Relaxed structures from a DFT study of these cases:
- the reaction Zr(OCH3)2* + CH3OH(g) → Zr(OCH3)3* + H* (on O) at a top Zr atom (originally bonded to 6 O) on bare monoclinic ZrO2(-111)
- a top Zr atom (originally bonded to 6 O) carrying 2 OCH3 (the surface has 2 H on its O atoms) on bare monoclinic ZrO2(-111)
- a top Zr atom (originally bonded to 6 O) carrying 3 OCH3 (the surface has 3 H on its O atoms) on bare monoclinic ZrO2(-111)

They can include metastable forms and reference structures, such as a clean host or a free molecule. Learned potentials proposed many of the starting structures, and made any amorphous part.

A slab (C3H12O75Zr36), relaxed in r2SCAN+rVV10 with the first 36 atoms held:
126
Lattice="11.9703 0 0 -4.9808 11.1149 0 0 0 27.5" pbc="T T F"
O 8.003 3.232 6
O 2.352 6.937 6
O -3.298 10.642 6
O 10.682 0.442 6.446
O 5.031 4.147 6.446
O -0.619 7.852 6.446
O 4.436 0.532 6.537
O -1.214 4.237 6.537
O 5.106 7.942 6.537
O 8.232 0.659 6.926
Zr 9.528 2.347 6.899
O 2.582 4.364 6.926
Zr 3.877 6.052 6.899
O -3.069 8.069 6.926
Zr -1.773 9.757 6.899
O 1.8 2.027 7.142
O 8.12 5.732 7.142
O 2.47 9.437 7.142
Zr 3.832 2.599 7.155
Zr -1.819 6.304 7.155
Zr 4.501 10.009 7.155
Zr 6.307 0.128 7.431
Zr 0.589 0.353 7.428
Zr 0.657 3.833 7.431
Zr 6.909 4.058 7.428
Zr 6.976 7.538 7.431
Zr 1.258 7.763 7.428
O 5.876 2.143 7.948
O 0.226 5.848 7.948
O 6.546 9.553 7.948
O -0.562 2.257 8.149
O 5.758 5.962 8.149
O 0.108 9.667 8.149
O 8.593 3.098 8.498
O 2.943 6.803 8.498
O -2.708 10.508 8.498
O 3.764 2.956 9.142
O -1.89 6.645 9.135
O 4.437 10.325 9.146
O 6.689 0.198 9.51
O 1.037 3.904 9.508
O 7.361 7.615 9.515
O 0.249 0.3 9.726
O 6.575 4.007 9.746
O 0.914 7.722 9.726
Zr 5.533 2.069 10.048
Zr 6.214 9.459 10.048
Zr -0.12 5.783 10.093
O 4.244 0.491 10.221
Zr -0.269 2.278 10.262
O -1.381 4.153 10.287
Zr 6.051 5.989 10.29
O 4.933 7.87 10.273
Zr 0.39 9.696 10.284
O 9.717 1.696 10.542
Zr 8.623 3.565 10.515
Zr 2.949 7.281 10.519
Zr -2.694 11.041 10.517
O 4.104 5.425 10.578
O -1.578 9.176 10.58
Zr 8.447 0.109 10.765
Zr 2.784 3.854 10.773
Zr -2.817 7.554 10.764
O 1.736 1.925 11.111
O 8.148 5.576 11.091
O 2.443 9.28 11.106
O 7.27 1.937 11.305
O 1.667 5.685 11.271
O -4.004 9.4 11.305
O -1.084 6.757 11.627
O 4.58 2.986 11.666
O 5.265 10.355 11.676
O 6.12 6.407 12.337
O 0.389 10.196 12.307
O -0.374 2.493 12.352
O 8.814 3.561 12.641
H -1.179 2.905 12.703
O 3.275 7.285 12.674
O -2.444 11.082 12.659
O 8.156 0.048 12.864
O 2.468 3.766 12.891
O -3.196 7.462 12.888
Zr 7.92 5.419 13.27
Zr 7.656 2.053 13.402
Zr 2.071 9.253 13.375
Zr -3.622 9.488 13.383
Zr 1.389 1.854 13.455
O 0.024 5.222 13.489
Zr 2.022 5.753 13.512
Zr 4.517 3.301 13.642
O 0.907 7.589 13.639
Zr -1.164 7.091 13.724
Zr 5.204 10.596 13.667
O 5.737 1.54 13.791
O 6.586 3.877 13.843
Zr 5.069 7.214 13.805
O 6.424 8.844 13.83
O 0.227 0.119 13.88
Zr -0.55 10.978 13.89
O 4.079 5.354 14.247
O -2.338 5.48 14.335
O 3.975 9.086 14.344
O -1.766 9.153 14.284
O 3.316 1.753 14.38
O 9.37 1.34 14.579
O 0.997 10.119 14.796
O 0.506 2.781 14.924
O 6.701 6.345 14.934
H 9.826 1.937 15.212
Zr -0.497 4.486 15.266
H 6.438 5.576 15.452
O 1.585 5.209 15.554
O -0.713 6.603 15.829
H 8.027 3.092 16.302
O 10.065 3.471 16.321
H 2.522 3.585 16.431
H 1.093 7.506 16.354
C 2.389 4.663 16.585
H 8.486 4.776 16.64
H 3.366 5.149 16.604
H -0.364 8.464 16.643
C 0.048 7.453 16.67
C 8.776 3.73 16.801
H 1.909 4.819 17.558
H 0.009 7.081 17.699
H 8.715 3.51 17.872

A slab (C3H12O75Zr36), relaxed in r2SCAN+rVV10 with the first 36 atoms held:
126
Lattice="11.9703 0 0 -4.9808 11.1149 0 0 0 27.5" pbc="T T F"
O 8.003 3.232 6
O 2.352 6.937 6
O -3.298 10.642 6
O 10.682 0.442 6.446
O 5.031 4.147 6.446
O -0.619 7.852 6.446
O 4.436 0.532 6.537
O -1.214 4.237 6.537
O 5.106 7.942 6.537
O 8.232 0.659 6.926
Zr 9.528 2.347 6.899
O 2.582 4.364 6.926
Zr 3.877 6.052 6.899
O -3.069 8.069 6.926
Zr -1.773 9.757 6.899
O 1.8 2.027 7.142
O 8.12 5.732 7.142
O 2.47 9.437 7.142
Zr 3.832 2.599 7.155
Zr -1.819 6.304 7.155
Zr 4.501 10.009 7.155
Zr 6.307 0.128 7.431
Zr 0.589 0.353 7.428
Zr 0.657 3.833 7.431
Zr 6.909 4.058 7.428
Zr 6.976 7.538 7.431
Zr 1.258 7.763 7.428
O 5.876 2.143 7.948
O 0.226 5.848 7.948
O 6.546 9.553 7.948
O -0.562 2.257 8.149
O 5.758 5.962 8.149
O 0.108 9.667 8.149
O 8.593 3.098 8.498
O 2.943 6.803 8.498
O -2.708 10.508 8.498
O 3.764 2.956 9.142
O -1.89 6.646 9.135
O 4.437 10.325 9.146
O 6.689 0.198 9.51
O 1.037 3.904 9.508
O 7.361 7.615 9.515
O 0.249 0.3 9.726
O 6.576 4.008 9.746
O 0.914 7.722 9.726
Zr 5.533 2.069 10.048
Zr 6.214 9.459 10.048
Zr -0.12 5.783 10.093
O 4.244 0.491 10.22
Zr -0.269 2.278 10.262
O -1.381 4.154 10.286
Zr 6.051 5.989 10.289
O 4.933 7.87 10.272
Zr 0.39 9.696 10.284
O 9.717 1.696 10.542
Zr 8.623 3.565 10.515
Zr 2.949 7.281 10.519
Zr -2.694 11.042 10.517
O 4.104 5.424 10.578
O -1.577 9.176 10.581
Zr 8.447 0.109 10.765
Zr 2.784 3.853 10.772
Zr -2.817 7.554 10.764
O 1.736 1.925 11.111
O 8.148 5.576 11.091
O 2.442 9.28 11.107
O 7.27 1.937 11.306
O 1.667 5.685 11.27
O -4.004 9.4 11.305
O -1.084 6.757 11.626
O 4.58 2.986 11.666
O 5.266 10.355 11.676
O 6.12 6.407 12.337
O 0.39 10.198 12.307
O -0.374 2.495 12.352
O 8.815 3.562 12.641
H -1.179 2.907 12.702
O 3.275 7.284 12.675
O -2.444 11.082 12.659
O 8.156 0.048 12.864
O 2.468 3.766 12.891
O -3.195 7.463 12.888
Zr 7.92 5.42 13.27
Zr 7.657 2.054 13.402
Zr 2.071 9.253 13.375
Zr -3.621 9.488 13.382
Zr 1.389 1.855 13.456
O 0.024 5.223 13.489
Zr 2.021 5.752 13.511
Zr 4.518 3.301 13.642
O 0.907 7.59 13.637
Zr -1.163 7.091 13.724
Zr 5.204 10.595 13.667
O 5.738 1.541 13.793
O 6.587 3.878 13.843
Zr 5.069 7.214 13.805
O 6.425 8.843 13.829
O 0.227 0.119 13.88
Zr -0.55 10.979 13.89
O 4.079 5.353 14.248
O -2.338 5.48 14.335
O 3.975 9.086 14.345
O -1.765 9.154 14.283
O 3.317 1.754 14.381
O 9.373 1.34 14.577
O 0.997 10.121 14.796
O 0.504 2.782 14.924
O 6.701 6.345 14.935
H 9.833 1.936 15.208
Zr -0.499 4.488 15.267
H 6.435 5.575 15.449
O 1.584 5.209 15.552
O -0.713 6.605 15.829
H 8.041 3.024 16.328
O 10.063 3.476 16.323
H 1.106 7.453 16.397
H 2.521 3.599 16.454
C 2.384 4.679 16.593
H 8.441 4.738 16.59
H 3.36 5.167 16.61
H -0.317 8.486 16.576
C 0.046 7.46 16.666
C 8.768 3.71 16.795
H 1.899 4.846 17.561
H -0.056 7.137 17.707
H 8.715 3.536 17.875

A slab (C3H12O75Zr36), relaxed in r2SCAN+rVV10 with the first 36 atoms held:
126
Lattice="11.9703 0 0 -4.9808 11.1149 0 0 0 27.5" pbc="T T F"
O 8.003 3.232 6
O 2.352 6.937 6
O -3.298 10.642 6
O 10.682 0.442 6.446
O 5.031 4.147 6.446
O -0.619 7.852 6.446
O 4.436 0.532 6.537
O -1.214 4.237 6.537
O 5.106 7.942 6.537
O 8.232 0.659 6.926
Zr 9.528 2.347 6.899
O 2.582 4.364 6.926
Zr 3.877 6.052 6.899
O -3.069 8.069 6.926
Zr -1.773 9.757 6.899
O 1.8 2.027 7.142
O 8.12 5.732 7.142
O 2.47 9.437 7.142
Zr 3.832 2.599 7.155
Zr -1.819 6.304 7.155
Zr 4.501 10.009 7.155
Zr 6.307 0.128 7.431
Zr 0.589 0.353 7.428
Zr 0.657 3.833 7.431
Zr 6.909 4.058 7.428
Zr 6.976 7.538 7.431
Zr 1.258 7.763 7.428
O 5.876 2.143 7.948
O 0.226 5.848 7.948
O 6.546 9.553 7.948
O -0.562 2.257 8.149
O 5.758 5.962 8.149
O 0.108 9.667 8.149
O 8.593 3.098 8.498
O 2.943 6.803 8.498
O -2.708 10.508 8.498
O 3.768 2.959 9.147
O -1.892 6.646 9.135
O 4.437 10.327 9.14
O 6.684 0.197 9.506
O 1.045 3.9 9.512
O 7.357 7.621 9.517
O 0.26 0.308 9.724
O 6.572 4.014 9.746
O 0.905 7.712 9.723
Zr 5.55 2.072 10.057
Zr -0.122 5.78 10.091
Zr 6.2 9.473 10.059
O 4.248 0.493 10.223
Zr -0.28 2.284 10.261
O -1.38 4.157 10.278
Zr 6.057 5.997 10.294
O 4.932 7.872 10.285
Zr 0.394 9.692 10.28
O 9.728 1.709 10.55
Zr 8.616 3.572 10.525
Zr 2.946 7.279 10.52
Zr -2.681 11.022 10.494
O 4.106 5.426 10.582
O -1.581 9.173 10.576
Zr 8.443 0.122 10.754
Zr 2.798 3.863 10.772
Zr -2.828 7.549 10.765
O 1.761 1.914 11.119
O 8.139 5.588 11.09
O 2.436 9.266 11.076
O 7.289 1.949 11.293
O 1.666 5.679 11.281
O -4.006 9.405 11.31
O -1.09 6.752 11.627
O 4.59 2.991 11.681
O 5.262 10.387 11.67
O -0.307 2.519 12.35
O 0.38 10.184 12.301
O 6.118 6.401 12.351
O 8.81 3.598 12.636
O 3.268 7.289 12.682
O -2.447 11.109 12.652
O 8.08 0.003 12.802
H -1.096 2.886 12.775
O 2.454 3.748 12.902
O -3.202 7.462 12.889
Zr 1.494 1.784 13.314
Zr 7.913 5.419 13.29
Zr 2.085 9.236 13.349
Zr -3.654 9.49 13.388
Zr 7.75 2.026 13.452
O 0.01 5.215 13.533
Zr 2.004 5.737 13.512
O 0.898 7.58 13.607
Zr 4.568 3.305 13.657
Zr -1.166 7.123 13.705
Zr 5.136 10.686 13.682
O 5.765 1.538 13.835
Zr 5.074 7.243 13.814
O 0.249 0.167 13.871
O 6.613 3.879 13.9
O 6.429 8.862 13.868
Zr -0.508 10.981 13.897
O 4.067 5.354 14.252
O 3.961 9.11 14.341
O -1.776 9.166 14.263
O 9.401 1.338 14.434
O 3.313 1.762 14.376
O -2.345 5.511 14.402
O 1.005 10.093 14.792
O 6.684 6.357 14.948
O 0.379 2.701 14.98
H -0.257 2.023 15.256
Zr -0.571 4.631 15.371
H 6.414 5.582 15.454
O 1.543 5.149 15.568
O -0.679 6.723 15.819
H 1.168 7.546 16.324
H 2.609 3.597 16.436
C 2.358 4.649 16.617
H -0.244 8.565 16.621
O -1.692 3.796 16.738
H 3.279 5.23 16.691
C 0.124 7.538 16.652
H 8.222 3.82 16.753
H 8.976 2.224 16.979
C 9.069 3.29 17.214
H 1.826 4.716 17.572
H 0.076 7.168 17.681
H 8.999 3.422 18.298

A slab (C3H12O75Zr36), relaxed in r2SCAN+rVV10 with the first 36 atoms held:
126
Lattice="11.9703 0 0 -4.9808 11.1149 0 0 0 27.5" pbc="T T F"
O 8.003 3.232 6
O 2.352 6.937 6
O -3.298 10.642 6
O 10.682 0.442 6.446
O 5.031 4.147 6.446
O -0.619 7.852 6.446
O 4.436 0.532 6.537
O -1.214 4.237 6.537
O 5.106 7.942 6.537
O 8.232 0.659 6.926
Zr 9.528 2.347 6.899
O 2.582 4.364 6.926
Zr 3.877 6.052 6.899
O -3.069 8.069 6.926
Zr -1.773 9.757 6.899
O 1.8 2.027 7.142
O 8.12 5.732 7.142
O 2.47 9.437 7.142
Zr 3.832 2.599 7.155
Zr -1.819 6.304 7.155
Zr 4.501 10.009 7.155
Zr 6.307 0.128 7.431
Zr 0.589 0.353 7.428
Zr 0.657 3.833 7.431
Zr 6.909 4.058 7.428
Zr 6.976 7.538 7.431
Zr 1.258 7.763 7.428
O 5.876 2.143 7.948
O 0.226 5.848 7.948
O 6.546 9.553 7.948
O -0.562 2.257 8.149
O 5.758 5.962 8.149
O 0.108 9.667 8.149
O 8.593 3.098 8.498
O 2.943 6.803 8.498
O -2.708 10.508 8.498
O 3.76 2.946 9.143
O -1.884 6.653 9.136
O 4.435 10.33 9.145
O 6.687 0.191 9.512
O 1.037 3.904 9.508
O 7.366 7.623 9.514
O 0.244 0.3 9.719
O 0.922 7.728 9.726
O 6.571 4.004 9.757
Zr 5.536 2.069 10.048
Zr 6.211 9.458 10.048
Zr -0.117 5.786 10.089
O 4.247 0.484 10.237
O 4.933 7.867 10.249
Zr -0.275 2.283 10.259
O -1.383 4.163 10.282
Zr 6.065 5.989 10.293
Zr 0.379 9.695 10.284
O 9.716 1.701 10.542
Zr 8.618 3.588 10.547
Zr 2.967 7.26 10.508
Zr -2.703 11.039 10.5
O 4.107 5.414 10.583
O -1.581 9.181 10.578
Zr 8.456 0.128 10.756
Zr 2.78 3.848 10.775
Zr -2.823 7.545 10.77
O 1.721 1.918 11.113
O 8.149 5.592 11.09
O 2.456 9.269 11.103
O 7.265 1.927 11.306
O 1.669 5.687 11.271
O -4.006 9.412 11.31
O -1.061 6.781 11.624
O 4.555 2.952 11.669
O 5.258 10.356 11.673
O -0.395 2.527 12.346
O 6.112 6.432 12.314
O 0.421 10.164 12.339
O -2.411 11.077 12.644
H -1.217 2.926 12.679
O 8.827 3.536 12.655
O 3.252 7.321 12.673
O 8.142 0.021 12.865
O 2.447 3.767 12.884
O -3.163 7.497 12.891
Zr 2.201 9.16 13.254
Zr 1.36 1.888 13.448
Zr 7.656 2.048 13.398
Zr 7.844 5.469 13.37
Zr -3.619 9.496 13.388
O 0.035 5.263 13.493
Zr 2.038 5.764 13.516
Zr 4.513 3.298 13.64
O 6.544 3.827 13.732
Zr -1.158 7.09 13.711
O 0.931 7.634 13.731
Zr 5.209 10.6 13.668
O 0.239 0.149 13.846
O 5.732 1.474 13.835
O 6.441 8.9 13.85
Zr -0.624 11.01 13.815
Zr 5.199 7.151 13.913
O 4.049 5.323 14.211
O -2.313 5.5 14.33
O -1.739 9.2 14.317
O 3.294 1.737 14.361
O 3.98 9.085 14.365
O 9.376 1.327 14.573
O 6.736 6.334 14.81
O 0.488 2.803 14.921
O 1.019 10.102 14.911
H 9.836 1.937 15.191
Zr -0.524 4.505 15.26
H 0.794 9.39 15.521
O 1.573 5.227 15.564
O -0.73 6.618 15.856
H 8.024 2.966 16.235
O 10.03 3.488 16.292
H 2.507 3.576 16.396
H 8.346 4.702 16.435
H 1.065 7.527 16.39
C 2.38 4.65 16.575
H 3.36 5.13 16.604
C 8.705 3.701 16.699
C 0.029 7.411 16.733
H -0.443 8.398 16.837
H 1.904 4.778 17.555
H 0.063 6.962 17.731
H 8.611 3.567 17.782

A slab (C3H12O75Zr36), relaxed in r2SCAN+rVV10 with the first 36 atoms held:
126
Lattice="11.9703 0 0 -4.9808 11.1149 0 0 0 27.5" pbc="T T F"
O 8.003 3.232 6
O 2.352 6.937 6
O -3.298 10.642 6
O 10.682 0.442 6.446
O 5.031 4.147 6.446
O -0.619 7.852 6.446
O 4.436 0.532 6.537
O -1.214 4.237 6.537
O 5.106 7.942 6.537
O 8.232 0.659 6.926
Zr 9.528 2.347 6.899
O 2.582 4.364 6.926
Zr 3.877 6.052 6.899
O -3.069 8.069 6.926
Zr -1.773 9.757 6.899
O 1.8 2.027 7.142
O 8.12 5.732 7.142
O 2.47 9.437 7.142
Zr 3.832 2.599 7.155
Zr -1.819 6.304 7.155
Zr 4.501 10.009 7.155
Zr 6.307 0.128 7.431
Zr 0.589 0.353 7.428
Zr 0.657 3.833 7.431
Zr 6.909 4.058 7.428
Zr 6.976 7.538 7.431
Zr 1.258 7.763 7.428
O 5.876 2.143 7.948
O 0.226 5.848 7.948
O 6.546 9.553 7.948
O -0.562 2.257 8.149
O 5.758 5.962 8.149
O 0.108 9.667 8.149
O 8.593 3.098 8.498
O 2.943 6.803 8.498
O -2.708 10.508 8.498
O 3.782 3.009 9.126
O -1.882 6.65 9.136
O 4.452 10.383 9.138
O 6.702 0.21 9.507
O 1.057 3.928 9.532
O 7.363 7.622 9.509
O 6.56 4.022 9.738
O 0.914 7.717 9.734
O 0.261 0.333 9.763
Zr -0.101 5.769 10.044
Zr 6.213 9.495 10.04
O 4.248 0.453 10.113
Zr 5.55 2.071 10.051
O -1.387 4.176 10.229
O 4.92 7.892 10.187
Zr 6.047 6.006 10.317
Zr 0.392 9.708 10.271
Zr -0.273 2.338 10.387
Zr 8.611 3.599 10.511
Zr 2.969 7.327 10.502
Zr -2.669 11.023 10.483
O 9.754 1.731 10.619
O 4.112 5.442 10.648
O -1.562 9.132 10.611
Zr -2.859 7.54 10.742
Zr 8.449 0.158 10.755
Zr 2.846 3.844 10.783
O 1.811 1.922 11.101
O 8.09 5.597 11.096
O 2.452 9.317 11.065
O 7.323 1.99 11.27
O 1.645 5.697 11.31
O -4.012 9.389 11.284
O 4.451 2.762 11.611
O -1.109 6.647 11.642
O 5.252 10.351 11.673
O 6.102 6.626 12.348
O 0.436 10.287 12.283
O -0.199 2.752 12.445
O 8.974 3.685 12.637
O 3.297 7.384 12.626
O -2.398 11.032 12.596
O -3.22 7.472 12.848
O 8.133 0.102 12.858
O 2.65 3.889 13.004
O 6.388 3.94 13.08
Zr 1.493 1.782 13.253
Zr 7.77 5.425 13.314
Zr 2.123 9.311 13.33
Zr -3.617 9.47 13.347
Zr 7.759 2.127 13.428
Zr 1.909 5.843 13.396
O 0.852 7.652 13.481
Zr -1.17 7.06 13.6
Zr 5.223 10.78 13.636
O 0.288 0.172 13.701
Zr 4.619 3.108 13.671
Zr 5.045 7.438 13.84
O 5.855 1.51 13.932
Zr -0.526 10.9 13.905
O 0.079 5.293 13.969
O 6.472 8.939 14.001
O 9.73 1.584 14.211
Zr -1.362 3.628 14.249
O 3.327 1.576 14.334
O -2.369 5.585 14.296
O -1.746 9.094 14.255
O 3.989 9.245 14.324
O 3.517 6.144 14.779
O 1.016 10.038 14.796
O 0.623 2.71 14.896
O 6.441 6.18 14.907
O 8.103 3.55 14.968
H 3.861 5.378 15.32
H 6.076 5.439 15.424
O 4.678 4.037 15.558
H 2.142 2.365 16.242
C 1.196 2.91 16.174
O -1.336 3.905 16.189
C 7.813 3.377 16.342
H 4.416 3.554 16.345
H 1.387 3.978 16.342
H 6.797 2.991 16.474
H 8.527 2.686 16.798
H -2.072 5.728 16.81
H 7.89 4.336 16.863
H 0.514 2.568 16.954
C -1.387 4.928 17.125
H -0.392 5.373 17.279
H -1.733 4.548 18.094

A slab (C3H12O75Zr36), relaxed in r2SCAN+rVV10 with the first 36 atoms held:
126
Lattice="11.9703 0 0 -4.9808 11.1149 0 0 0 27.5" pbc="T T F"
O 8.003 3.232 6
O 2.352 6.937 6
O -3.298 10.642 6
O 10.682 0.442 6.446
O 5.031 4.147 6.446
O -0.619 7.852 6.446
O 4.436 0.532 6.537
O -1.214 4.237 6.537
O 5.106 7.942 6.537
O 8.232 0.659 6.926
Zr 9.528 2.347 6.899
O 2.582 4.364 6.926
Zr 3.877 6.052 6.899
O -3.069 8.069 6.926
Zr -1.773 9.757 6.899
O 1.8 2.027 7.142
O 8.12 5.732 7.142
O 2.47 9.437 7.142
Zr 3.832 2.599 7.155
Zr -1.819 6.304 7.155
Zr 4.501 10.009 7.155
Zr 6.307 0.128 7.431
Zr 0.589 0.353 7.428
Zr 0.657 3.833 7.431
Zr 6.909 4.058 7.428
Zr 6.976 7.538 7.431
Zr 1.258 7.763 7.428
O 5.876 2.143 7.948
O 0.226 5.848 7.948
O 6.546 9.553 7.948
O -0.562 2.257 8.149
O 5.758 5.962 8.149
O 0.108 9.667 8.149
O 8.593 3.098 8.498
O 2.943 6.803 8.498
O -2.708 10.508 8.498
O 3.777 2.997 9.115
O -1.874 6.662 9.135
O 4.441 10.367 9.143
O 6.703 0.216 9.505
O 1.037 3.923 9.518
O 7.369 7.618 9.517
O 0.247 0.317 9.739
O 6.566 4.021 9.743
O 0.92 7.737 9.73
Zr 5.552 2.076 10.035
Zr 6.211 9.476 10.029
O 4.244 0.463 10.112
Zr -0.089 5.781 10.051
O -1.38 4.174 10.247
O 4.929 7.876 10.198
Zr -0.287 2.312 10.343
Zr 0.393 9.721 10.277
Zr 6.046 6.005 10.361
Zr 8.612 3.589 10.522
Zr 2.961 7.32 10.506
Zr -2.673 11.022 10.478
O 9.747 1.72 10.583
O 4.11 5.426 10.634
O -1.548 9.142 10.641
Zr 2.785 3.872 10.74
Zr -2.856 7.542 10.743
Zr 8.442 0.165 10.774
O 1.779 1.9 11.062
O 8.126 5.588 11.108
O 2.456 9.332 11.093
O 7.309 1.979 11.278
O 1.658 5.721 11.297
O -4.005 9.408 11.288
O 4.419 2.792 11.59
O -1.1 6.647 11.632
O 5.257 10.35 11.653
O 0.472 10.387 12.277
O -0.251 2.68 12.441
O 6.122 6.601 12.386
O 3.347 7.37 12.597
O -2.39 11.065 12.617
O 9.054 3.607 12.665
O -3.189 7.491 12.841
O 8.207 0.179 12.907
O 2.446 3.792 12.866
O 6.449 3.924 12.94
Zr 1.523 1.783 13.232
Zr 7.792 5.433 13.317
Zr 2.129 9.317 13.32
O 0.892 7.675 13.368
Zr -3.61 9.462 13.358
Zr 7.65 2.2 13.467
Zr 4.529 3.31 13.512
Zr 2.128 5.851 13.492
Zr -1.1 7.123 13.568
Zr 5.27 10.666 13.6
O 0.286 0.161 13.754
Zr 4.971 7.273 13.941
O 6.453 8.899 13.939
Zr -0.498 11.007 13.89
O 5.794 1.629 13.97
O 4.174 5.245 14.031
O 0.185 5.344 14.006
Zr -1.169 3.772 14.054
O -2.285 5.591 14.207
O -1.709 9.123 14.236
O 3.318 1.718 14.318
O 4.005 9.218 14.295
O 9.713 1.579 14.493
O 1.023 10.081 14.783
O 0.609 2.744 14.885
O 7.774 3.693 15.008
O 6.654 6.302 14.956
O 2.932 6.903 15.208
H 8.564 3.713 15.586
H 6.556 5.582 15.591
H 2.479 7.644 15.627
H 9.415 0.056 15.907
C 9.733 1.116 15.853
O -1.643 3.777 16.041
C 1.203 3.105 16.117
H 1.513 4.16 16.105
H 10.736 1.226 16.27
H 2.084 2.488 16.304
H 9.036 1.678 16.474
H -0.659 5.434 16.821
H -2.428 5.542 16.792
H 0.481 2.982 16.927
C -1.586 4.853 16.939
H -1.618 4.484 17.971

A slab (C3H12O75Zr36), relaxed in r2SCAN+rVV10 with the first 36 atoms held:
126
Lattice="11.9703 0 0 -4.9808 11.1149 0 0 0 27.5" pbc="T T F"
O 8.003 3.232 6
O 2.352 6.937 6
O -3.298 10.642 6
O 10.682 0.442 6.446
O 5.031 4.147 6.446
O -0.619 7.852 6.446
O 4.436 0.532 6.537
O -1.214 4.237 6.537
O 5.106 7.942 6.537
O 8.232 0.659 6.926
Zr 9.528 2.347 6.899
O 2.582 4.364 6.926
Zr 3.877 6.052 6.899
O -3.069 8.069 6.926
Zr -1.773 9.757 6.899
O 1.8 2.027 7.142
O 8.12 5.732 7.142
O 2.47 9.437 7.142
Zr 3.832 2.599 7.155
Zr -1.819 6.304 7.155
Zr 4.501 10.009 7.155
Zr 6.307 0.128 7.431
Zr 0.589 0.353 7.428
Zr 0.657 3.833 7.431
Zr 6.909 4.058 7.428
Zr 6.976 7.538 7.431
Zr 1.258 7.763 7.428
O 5.876 2.143 7.948
O 0.226 5.848 7.948
O 6.546 9.553 7.948
O -0.562 2.257 8.149
O 5.758 5.962 8.149
O 0.108 9.667 8.149
O 8.593 3.098 8.498
O 2.943 6.803 8.498
O -2.708 10.508 8.498
O 3.778 2.991 9.118
O -1.874 6.663 9.139
O 4.44 10.36 9.141
O 6.701 0.205 9.505
O 1.044 3.933 9.525
O 7.369 7.628 9.52
O 0.244 0.312 9.749
O 6.563 4.026 9.748
O 0.919 7.73 9.725
Zr 5.557 2.077 10.031
Zr 6.21 9.486 10.047
O 4.251 0.458 10.14
Zr -0.088 5.777 10.055
O -1.383 4.181 10.229
O 4.927 7.876 10.212
Zr 0.383 9.717 10.273
Zr -0.287 2.327 10.37
Zr 6.05 6.016 10.362
Zr 8.612 3.605 10.518
Zr 2.965 7.289 10.49
Zr -2.683 11.015 10.475
O 9.743 1.729 10.586
O 4.11 5.426 10.631
O -1.554 9.142 10.619
Zr 8.457 0.169 10.753
Zr 2.785 3.867 10.753
Zr -2.853 7.543 10.754
O 1.792 1.894 11.048
O 8.115 5.607 11.098
O 2.454 9.3 11.076
O 7.319 1.978 11.265
O 1.66 5.729 11.32
O -4.003 9.398 11.307
O 4.439 2.795 11.59
O -1.075 6.664 11.639
O 5.248 10.369 11.664
O 0.472 10.307 12.313
O -0.237 2.709 12.425
O 6.117 6.599 12.396
O 9.005 3.666 12.629
O 3.315 7.399 12.614
O -2.367 11.056 12.612
O 8.112 0.081 12.857
O 2.456 3.78 12.863
O -3.168 7.476 12.862
O 6.454 3.908 13.017
Zr 1.485 1.805 13.218
Zr 2.225 9.237 13.213
Zr 7.81 5.418 13.312
Zr 7.735 2.124 13.428
Zr -3.628 9.443 13.386
Zr 4.559 3.297 13.512
Zr 2.099 5.817 13.534
O 0.908 7.691 13.549
Zr -1.086 7.041 13.589
Zr 5.242 10.756 13.635
O 0.294 0.149 13.69
Zr -0.585 11.036 13.822
O 5.834 1.558 13.979
O 4.174 5.229 14.006
O 0.173 5.299 13.986
Zr 4.985 7.277 13.957
O 6.465 8.894 14
O 9.713 1.57 14.213
Zr -1.327 3.618 14.227
O 3.332 1.701 14.29
O -2.293 5.565 14.263
O -1.686 9.153 14.273
O 3.991 9.231 14.31
O 0.617 2.689 14.89
O 8.077 3.61 14.941
O 1.01 10.056 14.923
O 6.657 6.269 14.961
O 3.032 6.874 15.237
H 0.67 9.293 15.403
H 6.527 5.677 15.707
H 2.623 7.638 15.656
C 1.24 3.009 16.12
H 2.181 2.463 16.213
O -1.367 3.869 16.184
H 1.45 4.087 16.174
C 7.68 3.551 16.284
H 6.585 3.443 16.371
H 8.143 2.7 16.795
H 7.991 4.457 16.817
H -1.931 5.769 16.754
H 0.578 2.759 16.95
C -1.349 4.903 17.106
H -0.322 5.247 17.306
H -1.776 4.578 18.065
